Relaxed surfaces of Hf7ZrO16 (P-1)

Miller indices refer to the conventional cell with roughly a = 8.5 Å, b = 8.5 Å, c = 9.6 Å, alpha = 110.8°, beta = 107.8°, gamma = 104.9°. A slab's termination, or an adsorbate's site, needn't be the most stable one. Unless it was free, the lattice is the bulk crystal's, which may come from another functional.

A (11-3) slab with H2O added as an adsorbate (H2Hf42O97Zr6), relaxed in r2SCAN with the first 48 atoms held:
147
Lattice="13.4719 0 0 6.4581 13.072 0 0 0 23.7904" pbc="T T F"
O 4.803 5.253 6.243
O 8.003 11.772 6.248
O 11.526 5.242 6.255
O 14.754 11.778 6.254
O 8.546 4.395 6.711
O 15.271 4.384 6.696
O 11.788 10.919 6.704
O 18.509 10.936 6.71
O 3.29 1.077 6.793
O 10.028 1.052 6.811
O 6.522 7.591 6.81
O 13.254 7.595 6.808
Zr 9.755 11.888 7.134
O 13.124 3.246 7.229
O 6.39 3.253 7.225
Hf 6.548 5.357 7.172
Hf 13.267 5.351 7.163
O 9.621 9.765 7.192
O 16.357 9.795 7.235
Hf 16.493 11.896 7.164
O 6.998 0.868 7.348
O 16.965 7.419 7.346
O 13.735 0.863 7.363
Hf 1.652 2.45 7.417
Hf 8.384 2.45 7.414
O 10.232 7.394 7.379
Hf 4.881 8.997 7.414
Hf 11.624 8.981 7.409
Zr 3.43 5.348 7.647
Hf 5.076 1.744 7.697
Hf 11.814 1.74 7.702
Hf 10.163 5.343 7.677
Hf 8.306 8.275 7.697
Hf 15.043 8.283 7.7
Hf 6.645 11.883 7.683
Hf 13.389 11.882 7.672
O 3.612 3.179 8.206
O 10.352 3.184 8.194
O 6.849 9.726 8.198
O 13.588 9.727 8.201
O 8.149 6.296 8.403
O 14.885 6.306 8.403
O 11.39 12.843 8.4
O 18.118 12.835 8.41
O 5.34 5.499 8.744
O 12.071 5.493 8.744
O 8.551 12.04 8.736
O 15.29 12.047 8.744
O 1.423 2.684 9.392
O 8.155 2.661 9.38
O 4.666 9.219 9.39
O 11.402 9.217 9.385
O 5.346 2.014 9.754
O 12.101 1.997 9.76
O 8.579 8.541 9.757
O 15.317 8.555 9.754
O 3.157 5.095 9.999
O 9.898 5.111 9.975
O 6.389 11.638 9.986
O 13.117 11.628 9.99
Hf 3.365 2.937 10.285
Zr 10.116 2.932 10.305
Hf 6.6 9.466 10.292
Hf 13.336 9.46 10.291
O 3.19 0.898 10.483
O 9.934 0.892 10.534
Hf 8.373 6.459 10.533
Hf 15.114 6.471 10.525
O 6.424 7.44 10.497
O 13.154 7.431 10.493
Hf 11.604 13.008 10.527
Hf 18.337 12.991 10.537
O 7.039 4.927 10.784
O 13.8 4.927 10.811
Hf 5.096 5.891 10.758
Hf 11.842 5.869 10.775
O 10.276 11.465 10.813
O 17.002 11.45 10.781
Hf 8.333 12.428 10.752
Hf 15.056 12.413 10.758
Hf 6.86 2.894 10.987
Hf 13.595 2.902 11.01
Zr 10.1 9.419 11.008
Hf 16.836 9.423 10.999
O 7.081 0.721 11.301
O 13.825 0.725 11.325
O 10.324 7.239 11.331
O 17.056 7.27 11.284
O 4.887 3.806 11.53
O 11.639 3.812 11.533
O 8.11 10.349 11.54
O 14.849 10.335 11.537
O 2.073 3.138 11.893
O 8.764 3.194 11.868
O 5.308 9.703 11.9
O 12.052 9.676 11.911
O 14.879 6.879 12.54
O 11.696 0.163 12.578
O 4.908 0.304 12.553
O 8.158 6.807 12.557
O 12.052 6.012 12.927
O 5.33 6.058 12.88
O 8.528 12.594 12.891
O 15.268 12.577 12.887
O 6.62 2.622 13.083
O 13.361 2.625 13.097
O 9.854 9.159 13.109
O 16.603 9.184 13.083
Hf 6.805 0.467 13.623
Hf 13.586 0.464 13.588
Hf 5.173 4.078 13.586
Hf 10.056 6.978 13.631
Zr 16.792 7.017 13.64
Hf 8.394 10.613 13.599
Hf 15.126 10.6 13.599
Hf 11.905 4.044 13.692
O 10.52 2.484 13.777
Hf 8.584 3.348 13.848
Hf 1.875 3.374 13.859
O 3.264 4.946 13.941
Hf 5.091 9.911 13.879
Hf 11.821 9.895 13.882
O 13.204 11.486 13.943
O 9.985 4.916 14.008
O 7.083 9.099 14.018
O 6.487 11.505 14.033
Zr 10.411 0.445 14.106
Hf 3.71 0.463 14.133
O 3.858 2.561 14.055
Hf 6.948 6.992 14.126
Hf 13.68 6.988 14.111
O 13.817 9.104 14.079
O 13.804 4.802 14.44
O 6.944 4.763 14.479
O 10.177 11.302 14.482
O 16.907 11.278 14.51
O 1.692 1.428 14.593
O 8.411 1.422 14.602
O 11.669 7.948 14.578
O 4.943 7.982 14.598
O 5.446 0.575 15.045
O 8.683 7.117 15.041
O 15.425 7.121 15.044
O 12.179 0.723 15.054
H 12.144 2.16 15.607
O 12.074 3.18 15.753
H 12.872 3.472 16.207

A (11-3) slab with H2O added as an adsorbate (H2Hf42O97Zr6), relaxed in r2SCAN with the first 48 atoms held:
147
Lattice="13.4719 0 0 6.4581 13.072 0 0 0 23.7904" pbc="T T F"
O 4.803 5.253 6.243
O 8.003 11.772 6.248
O 11.526 5.242 6.255
O 14.754 11.778 6.254
O 8.546 4.395 6.711
O 15.271 4.384 6.696
O 11.788 10.919 6.704
O 18.509 10.936 6.71
O 3.29 1.077 6.793
O 10.028 1.052 6.811
O 6.522 7.591 6.81
O 13.254 7.595 6.808
Zr 9.755 11.888 7.134
O 13.124 3.246 7.229
O 6.39 3.253 7.225
Hf 6.548 5.357 7.172
Hf 13.267 5.351 7.163
O 9.621 9.765 7.192
O 16.357 9.795 7.235
Hf 16.493 11.896 7.164
O 6.998 0.868 7.348
O 16.965 7.419 7.346
O 13.735 0.863 7.363
Hf 1.652 2.45 7.417
Hf 8.384 2.45 7.414
O 10.232 7.394 7.379
Hf 4.881 8.997 7.414
Hf 11.624 8.981 7.409
Zr 3.43 5.348 7.647
Hf 5.076 1.744 7.697
Hf 11.814 1.74 7.702
Hf 10.163 5.343 7.677
Hf 8.306 8.275 7.697
Hf 15.043 8.283 7.7
Hf 6.645 11.883 7.683
Hf 13.389 11.882 7.672
O 3.612 3.179 8.206
O 10.352 3.184 8.194
O 6.849 9.726 8.198
O 13.588 9.727 8.201
O 8.149 6.296 8.403
O 14.885 6.306 8.403
O 11.39 12.843 8.4
O 18.118 12.835 8.41
O 5.34 5.499 8.744
O 12.071 5.493 8.744
O 8.551 12.04 8.736
O 15.29 12.047 8.744
O 1.427 2.686 9.388
O 8.142 2.693 9.387
O 4.669 9.229 9.382
O 11.388 9.223 9.393
O 12.092 2.011 9.749
O 5.353 2.022 9.761
O 8.593 8.548 9.765
O 15.322 8.542 9.753
O 3.156 5.088 9.998
O 9.897 5.141 9.994
O 6.385 11.627 9.996
O 13.119 11.641 9.992
Hf 3.366 2.936 10.286
Zr 10.098 2.925 10.292
Hf 6.621 9.466 10.292
Hf 13.325 9.467 10.297
O 3.184 0.903 10.464
O 9.915 0.893 10.452
Hf 8.368 6.491 10.543
Hf 15.111 6.462 10.52
O 6.416 7.431 10.462
O 13.159 7.427 10.477
Hf 11.596 13.013 10.534
Hf 18.331 13 10.528
O 7.057 4.932 10.84
O 13.778 4.914 10.789
Hf 5.097 5.893 10.755
Hf 11.836 5.898 10.766
O 10.277 11.475 10.799
O 17.025 11.459 10.822
Hf 8.327 12.425 10.753
Hf 15.054 12.421 10.76
Hf 6.86 2.892 11.006
Hf 13.596 2.894 10.981
Hf 16.846 9.415 10.974
Zr 10.143 9.458 11.079
O 7.066 0.721 11.324
O 13.811 0.724 11.295
O 17.053 7.261 11.275
O 10.309 7.279 11.405
O 4.884 3.805 11.539
O 11.609 3.795 11.53
O 14.872 10.339 11.511
O 8.116 10.332 11.559
O 2.068 3.125 11.902
O 8.788 3.119 11.917
O 5.311 9.636 11.891
O 12.076 9.649 11.904
O 11.62 0.397 12.533
O 14.884 6.79 12.548
O 4.866 0.304 12.562
O 8.117 6.942 12.56
O 12.089 5.995 12.857
O 5.324 6.061 12.889
O 8.559 12.617 12.851
O 15.312 12.601 12.867
O 6.59 2.623 13.105
O 13.333 2.652 13.068
O 16.605 9.163 13.067
O 9.942 9.387 13.303
Hf 6.765 0.434 13.613
Hf 13.524 0.508 13.578
Hf 5.16 4.085 13.59
Hf 11.872 4.066 13.58
Hf 10.033 7.006 13.646
Zr 16.793 7.001 13.629
Hf 15.168 10.618 13.56
Hf 8.27 10.654 13.639
O 6.375 11.523 13.803
Hf 1.826 3.399 13.865
Hf 8.545 3.364 13.885
O 3.244 4.937 13.903
O 9.945 4.979 13.887
Hf 5.04 9.901 13.859
O 13.277 11.456 13.854
Hf 12.028 9.734 14.02
Zr 10.421 0.486 14.14
Hf 3.605 0.552 14.132
O 3.84 2.595 14.136
O 10.537 2.606 14.122
Hf 13.702 6.884 14.139
Hf 6.919 7.017 14.142
O 13.935 9.022 14.066
O 7.037 9.139 14.116
O 13.678 4.734 14.508
O 6.944 4.775 14.48
O 16.921 11.28 14.482
O 8.369 1.42 14.581
O 1.642 1.481 14.552
O 11.752 7.776 14.585
O 4.926 7.964 14.602
O 5.376 0.432 15.037
O 12.182 0.597 15.021
O 8.664 7.125 15.049
O 9.375 11.742 15.047
O 15.446 7.032 15.058
H 10.089 11.254 15.558
O 11.51 10.578 15.776
H 11.931 11.428 15.968

A (11-3) slab with H2O added as an adsorbate (H2Hf42O97Zr6), relaxed in r2SCAN with the first 48 atoms held:
147
Lattice="13.4719 0 0 6.4581 13.072 0 0 0 23.7904" pbc="T T F"
O 4.803 5.253 6.243
O 8.003 11.772 6.248
O 11.526 5.242 6.255
O 14.754 11.778 6.254
O 8.546 4.395 6.711
O 15.271 4.384 6.696
O 11.788 10.919 6.704
O 18.509 10.936 6.71
O 3.29 1.077 6.793
O 10.028 1.052 6.811
O 6.522 7.591 6.81
O 13.254 7.595 6.808
Zr 9.755 11.888 7.134
O 13.124 3.246 7.229
O 6.39 3.253 7.225
Hf 6.548 5.357 7.172
Hf 13.267 5.351 7.163
O 9.621 9.765 7.192
O 16.357 9.795 7.235
Hf 16.493 11.896 7.164
O 6.998 0.868 7.348
O 16.965 7.419 7.346
O 13.735 0.863 7.363
Hf 1.652 2.45 7.417
Hf 8.384 2.45 7.414
O 10.232 7.394 7.379
Hf 4.881 8.997 7.414
Hf 11.624 8.981 7.409
Zr 3.43 5.348 7.647
Hf 5.076 1.744 7.697
Hf 11.814 1.74 7.702
Hf 10.163 5.343 7.677
Hf 8.306 8.275 7.697
Hf 15.043 8.283 7.7
Hf 6.645 11.883 7.683
Hf 13.389 11.882 7.672
O 3.612 3.179 8.206
O 10.352 3.184 8.194
O 6.849 9.726 8.198
O 13.588 9.727 8.201
O 8.149 6.296 8.403
O 14.885 6.306 8.403
O 11.39 12.843 8.4
O 18.118 12.835 8.41
O 5.34 5.499 8.744
O 12.071 5.493 8.744
O 8.551 12.04 8.736
O 15.29 12.047 8.744
O 1.414 2.687 9.403
O 8.161 2.684 9.381
O 4.649 9.24 9.389
O 11.403 9.219 9.378
O 8.567 8.543 9.743
O 5.357 2.01 9.757
O 12.115 2.013 9.771
O 15.317 8.557 9.759
O 3.156 5.1 10.007
O 9.897 5.103 9.987
O 13.12 11.629 9.986
O 6.384 11.662 10
Hf 3.357 2.934 10.301
Zr 10.131 2.93 10.298
Hf 6.586 9.463 10.285
Hf 13.336 9.469 10.285
O 3.197 0.89 10.474
O 9.927 0.888 10.467
Hf 8.364 6.466 10.525
Hf 15.106 6.471 10.537
O 6.403 7.436 10.455
O 13.15 7.439 10.472
Hf 11.605 13.005 10.518
Hf 18.335 13.022 10.543
O 7.059 4.924 10.823
O 13.79 4.929 10.806
Hf 5.086 5.891 10.761
Hf 11.837 5.887 10.759
O 10.269 11.459 10.783
O 17.02 11.468 10.839
Hf 8.328 12.435 10.758
Hf 15.063 12.424 10.757
Hf 6.876 2.885 10.981
Zr 10.085 9.432 10.974
Hf 16.829 9.423 11.006
Hf 13.652 2.918 11.079
O 7.092 0.726 11.289
O 10.298 7.25 11.303
O 17.032 7.264 11.305
O 13.82 0.749 11.389
O 4.901 3.805 11.524
O 8.087 10.329 11.52
O 14.85 10.342 11.536
O 11.64 3.799 11.568
O 2.099 3.091 11.904
O 8.809 3.107 11.904
O 5.293 9.658 11.904
O 12.046 9.676 11.901
O 4.938 0.244 12.545
O 8.103 6.93 12.527
O 11.639 0.392 12.567
O 14.827 6.833 12.565
O 8.576 12.528 12.845
O 5.338 6.057 12.874
O 12.065 6.083 12.86
O 15.281 12.6 12.89
O 6.629 2.623 13.08
O 9.832 9.193 13.071
O 16.57 9.174 13.098
O 13.444 2.823 13.273
Hf 6.838 0.472 13.606
Hf 13.561 0.466 13.625
Hf 5.196 4.081 13.571
Hf 11.798 4.122 13.642
Hf 10.01 7.048 13.586
Hf 8.366 10.6 13.571
Hf 15.129 10.63 13.591
Zr 16.721 6.975 13.657
O 9.895 4.991 13.807
Hf 8.549 3.375 13.87
O 3.287 4.901 13.922
Hf 5.049 9.897 13.875
Hf 11.799 9.947 13.861
O 6.444 11.51 13.902
O 13.213 11.496 13.902
Hf 2.065 3.192 14.021
Hf 3.759 0.342 14.14
O 3.963 2.478 14.053
Hf 6.911 7.02 14.114
Hf 13.567 7.103 14.128
O 7.041 9.125 14.081
O 13.8 9.151 14.128
Zr 10.442 0.483 14.171
O 10.549 2.626 14.153
O 6.958 4.766 14.472
O 10.172 11.274 14.506
O 16.913 11.299 14.496
O 1.802 1.223 14.58
O 8.419 1.433 14.594
O 4.898 7.961 14.587
O 11.61 8.024 14.551
O 5.496 0.515 15.047
O 12.979 5.197 15.014
O 15.335 7.048 15.041
O 8.662 7.129 15.015
O 12.202 0.608 15.054
H 13.671 4.71 15.567
O 14.876 3.762 15.858
H 14.636 3.083 16.493

A (11-3) slab with NH3 added as an adsorbate (H3Hf42NO96Zr6), relaxed in r2SCAN with the first 48 atoms held:
148
Lattice="13.4719 0 0 6.4581 13.072 0 0 0 23.7904" pbc="T T F"
O 4.803 5.253 6.243
O 8.003 11.772 6.248
O 11.526 5.242 6.255
O 14.754 11.778 6.254
O 8.546 4.395 6.711
O 15.271 4.384 6.696
O 11.788 10.919 6.704
O 18.509 10.936 6.71
O 3.29 1.077 6.793
O 10.028 1.052 6.811
O 6.522 7.591 6.81
O 13.254 7.595 6.808
Zr 9.755 11.888 7.134
O 13.124 3.246 7.229
O 6.39 3.253 7.225
Hf 6.548 5.357 7.172
Hf 13.267 5.351 7.163
O 9.621 9.765 7.192
O 16.357 9.795 7.235
Hf 16.493 11.896 7.164
O 6.998 0.868 7.348
O 16.965 7.419 7.346
O 13.735 0.863 7.363
Hf 1.652 2.45 7.417
Hf 8.384 2.45 7.414
O 10.232 7.394 7.379
Hf 4.881 8.997 7.414
Hf 11.624 8.981 7.409
Zr 3.43 5.348 7.647
Hf 5.076 1.744 7.697
Hf 11.814 1.74 7.702
Hf 10.163 5.343 7.677
Hf 8.306 8.275 7.697
Hf 15.043 8.283 7.7
Hf 6.645 11.883 7.683
Hf 13.389 11.882 7.672
O 3.612 3.179 8.206
O 10.352 3.184 8.194
O 6.849 9.726 8.198
O 13.588 9.727 8.201
O 8.149 6.296 8.403
O 14.885 6.306 8.403
O 11.39 12.843 8.4
O 18.118 12.835 8.41
O 5.34 5.499 8.744
O 12.071 5.493 8.744
O 8.551 12.04 8.736
O 15.29 12.047 8.744
O 1.428 2.683 9.396
O 8.159 2.674 9.387
O 4.66 9.21 9.382
O 11.395 9.223 9.384
O 5.352 2.021 9.757
O 12.105 2.007 9.763
O 8.578 8.533 9.753
O 15.311 8.549 9.752
O 3.154 5.089 10.001
O 9.901 5.115 9.978
O 6.384 11.636 9.983
O 13.119 11.634 9.987
Hf 3.369 2.929 10.292
Zr 10.112 2.928 10.297
Hf 6.607 9.47 10.296
Hf 13.33 9.47 10.285
O 3.19 0.895 10.492
O 9.935 0.895 10.496
Hf 8.372 6.461 10.532
Hf 15.112 6.465 10.528
O 6.423 7.436 10.516
O 13.153 7.435 10.482
Hf 11.606 13.012 10.522
Hf 18.34 12.994 10.536
O 7.043 4.918 10.789
O 13.789 4.922 10.819
Hf 5.093 5.888 10.757
Hf 11.84 5.893 10.759
O 10.287 11.472 10.813
O 17.005 11.461 10.794
Hf 8.331 12.406 10.77
Hf 15.061 12.421 10.76
Hf 6.868 2.892 10.999
Hf 13.612 2.884 11.01
Zr 10.08 9.438 11.013
Hf 16.829 9.424 10.983
O 0.365 0.714 11.321
O 7.096 0.731 11.295
O 10.314 7.255 11.333
O 17.046 7.261 11.285
O 4.886 3.804 11.538
O 11.635 3.815 11.546
O 8.111 10.345 11.526
O 14.85 10.341 11.527
O 2.076 3.132 11.908
O 8.807 3.163 11.91
O 5.276 9.713 11.86
O 12.046 9.682 11.9
O 4.933 0.34 12.537
O 11.676 0.273 12.566
O 8.172 6.747 12.562
O 14.864 6.854 12.554
O 5.318 6.048 12.888
O 12.048 6.062 12.897
O 8.538 12.553 12.924
O 15.287 12.595 12.884
O 6.628 2.636 13.087
O 13.36 2.62 13.103
O 9.847 9.17 13.125
O 16.594 9.172 13.074
Hf 13.573 0.449 13.619
Hf 6.835 0.484 13.613
Hf 5.164 4.068 13.593
Hf 11.906 4.08 13.601
Hf 10.057 7.009 13.616
Zr 16.77 7.005 13.649
Hf 15.139 10.618 13.587
Hf 8.401 10.599 13.701
O 7.026 9.033 13.822
Hf 5.078 9.887 13.834
Hf 1.854 3.354 13.881
Hf 8.591 3.38 13.886
O 3.24 4.939 13.949
Hf 11.843 9.92 13.863
O 13.231 11.498 13.935
O 9.992 4.968 14
O 6.469 11.461 14.011
Hf 3.739 0.46 14.111
O 3.852 2.568 14.067
O 10.588 2.582 14.063
Hf 6.922 6.987 14.09
Hf 13.658 7.005 14.123
O 13.828 9.104 14.07
Zr 10.459 0.461 14.155
O 10.308 11.344 14.428
O 6.947 4.756 14.497
O 13.687 4.763 14.487
O 16.907 11.28 14.497
O 1.705 1.414 14.586
O 8.426 1.446 14.592
O 4.924 7.97 14.616
O 11.661 7.968 14.595
O 5.474 0.596 15.033
O 8.658 7.194 15.048
O 12.206 0.587 15.052
O 15.401 7.102 15.056
H 8.638 8.958 15.885
N 8.467 9.974 15.956
H 7.62 10.099 16.497
H 9.234 10.405 16.46

A (11-3) slab with NH3 added as an adsorbate (H3Hf42NO96Zr6), relaxed in r2SCAN with the first 48 atoms held:
148
Lattice="13.4719 0 0 6.4581 13.072 0 0 0 23.7904" pbc="T T F"
O 4.803 5.253 6.243
O 8.003 11.772 6.248
O 11.526 5.242 6.255
O 14.754 11.778 6.254
O 8.546 4.395 6.711
O 15.271 4.384 6.696
O 11.788 10.919 6.704
O 18.509 10.936 6.71
O 3.29 1.077 6.793
O 10.028 1.052 6.811
O 6.522 7.591 6.81
O 13.254 7.595 6.808
Zr 9.755 11.888 7.134
O 13.124 3.246 7.229
O 6.39 3.253 7.225
Hf 6.548 5.357 7.172
Hf 13.267 5.351 7.163
O 9.621 9.765 7.192
O 16.357 9.795 7.235
Hf 16.493 11.896 7.164
O 6.998 0.868 7.348
O 16.965 7.419 7.346
O 13.735 0.863 7.363
Hf 1.652 2.45 7.417
Hf 8.384 2.45 7.414
O 10.232 7.394 7.379
Hf 4.881 8.997 7.414
Hf 11.624 8.981 7.409
Zr 3.43 5.348 7.647
Hf 5.076 1.744 7.697
Hf 11.814 1.74 7.702
Hf 10.163 5.343 7.677
Hf 8.306 8.275 7.697
Hf 15.043 8.283 7.7
Hf 6.645 11.883 7.683
Hf 13.389 11.882 7.672
O 3.612 3.179 8.206
O 10.352 3.184 8.194
O 6.849 9.726 8.198
O 13.588 9.727 8.201
O 8.149 6.296 8.403
O 14.885 6.306 8.403
O 11.39 12.843 8.4
O 18.118 12.835 8.41
O 5.34 5.499 8.744
O 12.071 5.493 8.744
O 8.551 12.04 8.736
O 15.29 12.047 8.744
O 1.424 2.692 9.392
O 8.153 2.686 9.385
O 4.655 9.23 9.392
O 11.407 9.222 9.38
O 5.352 2.024 9.755
O 12.098 2.014 9.758
O 8.575 8.54 9.752
O 15.326 8.554 9.76
O 3.157 5.1 10.004
O 9.896 5.108 9.979
O 6.382 11.639 9.988
O 13.12 11.631 9.993
Hf 3.368 2.939 10.289
Zr 10.108 2.929 10.295
Hf 6.581 9.467 10.306
Hf 13.349 9.468 10.29
O 3.19 0.903 10.467
O 9.922 0.89 10.465
Hf 8.369 6.468 10.528
Hf 15.112 6.477 10.529
O 6.415 7.429 10.471
O 13.154 7.437 10.473
Hf 11.603 13.012 10.524
Hf 18.333 13 10.533
O 7.052 4.921 10.818
O 13.791 4.928 10.817
Hf 5.096 5.891 10.763
Hf 11.839 5.893 10.759
O 10.282 11.47 10.808
O 17.016 11.466 10.829
Hf 8.328 12.434 10.751
Hf 15.058 12.423 10.759
Hf 6.866 2.889 10.999
Hf 13.606 2.897 11.002
Zr 10.1 9.428 10.986
Hf 16.863 9.426 11.033
O 7.079 0.731 11.29
O 13.819 0.726 11.307
O 10.312 7.248 11.31
O 17.048 7.265 11.307
O 4.884 3.801 11.536
O 11.631 3.814 11.543
O 14.861 10.335 11.537
O 8.116 10.351 11.519
O 2.07 3.129 11.905
O 8.806 3.126 11.915
O 5.313 9.654 11.916
O 12.056 9.673 11.905
O 4.91 0.323 12.544
O 11.637 0.364 12.548
O 8.133 6.875 12.542
O 14.859 6.874 12.55
O 5.323 6.044 12.885
O 12.055 6.066 12.891
O 8.558 12.612 12.872
O 15.252 12.606 12.876
O 6.614 2.634 13.09
O 13.353 2.634 13.097
O 9.854 9.173 13.089
O 16.606 9.195 13.135
Hf 6.808 0.483 13.613
Hf 13.558 0.475 13.587
Hf 5.159 4.074 13.59
Hf 11.898 4.085 13.598
Hf 10.043 7.017 13.609
Zr 16.777 7.01 13.646
Hf 8.387 10.617 13.563
Hf 15.106 10.626 13.591
O 6.475 11.503 13.824
Hf 1.848 3.361 13.878
Hf 8.581 3.381 13.885
O 3.236 4.94 13.944
O 9.968 4.965 13.897
Hf 11.811 9.908 13.873
O 13.189 11.496 13.932
Hf 5.078 9.904 13.986
Hf 3.705 0.463 14.122
Zr 10.427 0.468 14.143
O 3.84 2.565 14.065
O 10.591 2.601 14.144
Hf 6.94 7.004 14.124
Hf 13.656 7.007 14.122
O 7.093 9.117 14.095
O 13.805 9.111 14.09
O 6.952 4.761 14.486
O 13.68 4.767 14.488
O 10.164 11.305 14.481
O 16.823 11.336 14.525
O 1.682 1.418 14.588
O 8.412 1.441 14.588
O 4.947 7.931 14.613
O 11.651 7.965 14.584
O 5.447 0.578 15.036
O 8.68 7.106 15.038
O 12.196 0.499 15.053
O 15.402 7.106 15.053
N 5.364 10.533 16.239
H 18.903 11.552 16.199
H 6.19 10.178 16.708
H 18.037 10.299 16.817

A (11-3) slab with NH3 added as an adsorbate (H3Hf42NO96Zr6), relaxed in r2SCAN with the first 48 atoms held:
148
Lattice="13.4719 0 0 6.4581 13.072 0 0 0 23.7904" pbc="T T F"
O 4.803 5.253 6.243
O 8.003 11.772 6.248
O 11.526 5.242 6.255
O 14.754 11.778 6.254
O 8.546 4.395 6.711
O 15.271 4.384 6.696
O 11.788 10.919 6.704
O 18.509 10.936 6.71
O 3.29 1.077 6.793
O 10.028 1.052 6.811
O 6.522 7.591 6.81
O 13.254 7.595 6.808
Zr 9.755 11.888 7.134
O 13.124 3.246 7.229
O 6.39 3.253 7.225
Hf 6.548 5.357 7.172
Hf 13.267 5.351 7.163
O 9.621 9.765 7.192
O 16.357 9.795 7.235
Hf 16.493 11.896 7.164
O 6.998 0.868 7.348
O 16.965 7.419 7.346
O 13.735 0.863 7.363
Hf 1.652 2.45 7.417
Hf 8.384 2.45 7.414
O 10.232 7.394 7.379
Hf 4.881 8.997 7.414
Hf 11.624 8.981 7.409
Zr 3.43 5.348 7.647
Hf 5.076 1.744 7.697
Hf 11.814 1.74 7.702
Hf 10.163 5.343 7.677
Hf 8.306 8.275 7.697
Hf 15.043 8.283 7.7
Hf 6.645 11.883 7.683
Hf 13.389 11.882 7.672
O 3.612 3.179 8.206
O 10.352 3.184 8.194
O 6.849 9.726 8.198
O 13.588 9.727 8.201
O 8.149 6.296 8.403
O 14.885 6.306 8.403
O 11.39 12.843 8.4
O 18.118 12.835 8.41
O 5.34 5.499 8.744
O 12.071 5.493 8.744
O 8.551 12.04 8.736
O 15.29 12.047 8.744
O 1.422 2.673 9.381
O 8.143 2.682 9.388
O 4.66 9.223 9.392
O 11.406 9.23 9.384
O 5.366 1.99 9.756
O 12.088 2.004 9.755
O 8.573 8.553 9.75
O 15.328 8.554 9.76
O 3.153 5.1 10
O 9.897 5.116 9.979
O 6.379 11.631 9.983
O 13.127 11.645 9.988
Hf 3.39 2.947 10.298
Zr 10.093 2.933 10.291
Hf 6.593 9.451 10.291
Hf 13.342 9.469 10.291
O 3.2 0.901 10.52
O 9.924 0.887 10.484
Hf 8.371 6.478 10.53
Hf 15.116 6.466 10.529
O 6.415 7.427 10.495
O 13.157 7.446 10.472
Hf 11.599 13.006 10.53
Hf 18.336 13 10.534
Hf 8.321 12.426 10.738
Hf 15.075 12.41 10.743
O 7.07 4.934 10.82
O 13.785 4.933 10.8
Hf 5.098 5.85 10.8
Hf 11.838 5.898 10.755
O 10.268 11.468 10.784
O 17.012 11.454 10.819
Hf 6.835 2.924 11.022
Hf 13.602 2.899 10.979
Zr 10.099 9.434 10.995
Hf 16.84 9.409 11.012
O 7.095 0.725 11.335
O 13.813 0.715 11.303
O 3.595 7.254 11.313
O 10.325 7.268 11.303
O 4.896 3.798 11.49
O 11.631 3.819 11.53
O 14.853 10.343 11.541
O 8.104 10.352 11.539
O 2.039 3.15 11.856
O 8.796 3.141 11.904
O 5.308 9.67 11.904
O 12.063 9.712 11.911
O 8.157 6.928 12.531
O 14.873 6.871 12.544
O 4.959 0.192 12.588
O 11.639 0.323 12.56
O 12.077 6.081 12.874
O 8.553 12.6 12.87
O 15.257 12.597 12.887
O 5.326 6.005 12.954
O 6.609 2.619 13.112
O 13.357 2.628 13.079
O 9.874 9.205 13.102
O 16.595 9.182 13.097
Hf 6.921 0.475 13.511
Hf 13.541 0.476 13.602
Hf 11.914 4.097 13.583
Hf 10.063 7.036 13.608
Zr 16.797 6.978 13.644
Hf 8.386 10.607 13.594
Hf 15.136 10.614 13.604
O 3.789 2.462 13.829
Hf 1.854 3.348 13.825
Hf 5.185 4.037 13.826
Hf 8.61 3.407 13.872
O 3.2 4.904 13.915
O 10.009 4.984 13.885
Hf 5.082 9.903 13.878
Hf 11.834 9.93 13.883
O 6.47 11.504 13.911
Hf 3.62 0.439 14.046
O 13.212 11.54 14.023
O 10.604 2.605 14.12
Hf 6.965 6.994 14.115
Hf 13.673 7.002 14.116
O 7.088 9.128 14.081
O 13.82 9.128 14.07
Zr 10.455 0.486 14.173
O 7.156 4.828 14.384
O 13.681 4.778 14.468
O 10.169 11.341 14.505
O 16.908 11.295 14.5
O 1.685 1.394 14.586
O 8.424 1.43 14.581
O 4.946 7.977 14.586
O 11.676 7.988 14.574
O 8.714 7.149 15.027
O 15.414 7.102 15.044
O 12.203 0.589 15.053
O 5.454 0.718 15.111
H 5.508 1.623 15.516
N 5.246 3.58 15.874
H 4.438 3.356 16.442
H 5.944 3.989 16.481
